Relaxed surfaces of Pr3InN (Pm-3m)

Miller indices refer to the conventional cell with roughly a = 5.0 Å. A slab's termination, or an adsorbate's site, needn't be the most stable one. Unless it was free, the lattice is the bulk crystal's, which may come from another functional.

A (100) slab (2 In, 2 N and 6 Pr atoms), relaxed in RPBE with the first 5 atoms held:
10
Lattice="5.1372 0 0 0 5.1372 0 0 0 23.2658" pbc="T T F"
Pr 2.569 0 10.349
Pr 0 2.569 10.349
N 2.569 2.569 10.349
In 0 0 12.917
Pr 2.569 2.569 12.917
Pr 2.569 2.569 7.891
In 0 0 8.126
N 2.569 2.569 15.401
Pr 2.569 0 15.551
Pr 0 2.569 15.551

A (100) slab (2 In, 2 N and 6 Pr atoms), relaxed in RPBE with the first 5 atoms held:
10
Lattice="5.1372 0 0 0 5.1372 0 0 0 23.2658" pbc="T T F"
Pr 2.569 2.569 6.641
In 0 0 6.876
Pr 2.569 0 9.099
Pr 0 2.569 9.099
N 2.569 2.569 9.099
Pr 2.569 2.569 11.692
In 0 0 11.81
N 2.569 2.569 14.186
Pr 2.569 0 14.34
Pr 0 2.569 14.34

A (100) slab (2 In, 2 N and 6 Pr atoms), relaxed in RPBE with the first 5 atoms held:
10
Lattice="5.1372 0 0 0 5.1372 0 0 0 23.2658" pbc="T T F"
Pr 2.569 0 6.464
Pr 0 2.569 6.464
N 2.569 2.569 6.615
In 0 0 9.099
Pr 2.569 2.569 9.099
Pr 2.569 0 11.689
Pr 0 2.569 11.689
N 2.569 2.569 11.789
In 0 0 13.921
Pr 2.569 2.569 14.184

A (100) slab with N added as an adsorbate (2 In, 3 N and 6 Pr atoms), relaxed in RPBE with the first 5 atoms held:
11
Lattice="5.1372 0 0 0 5.1372 0 0 0 23.2658" pbc="T T F"
Pr 2.569 2.569 6.641
In 0 0 6.876
Pr 2.569 0 9.099
Pr 0 2.569 9.099
N 2.569 2.569 9.099
In 0 0 11.63
Pr 2.569 2.569 11.72
N 2.569 2.569 14.117
Pr 2.569 0 14.49
Pr 0 2.569 14.49
N 0 0 14.883
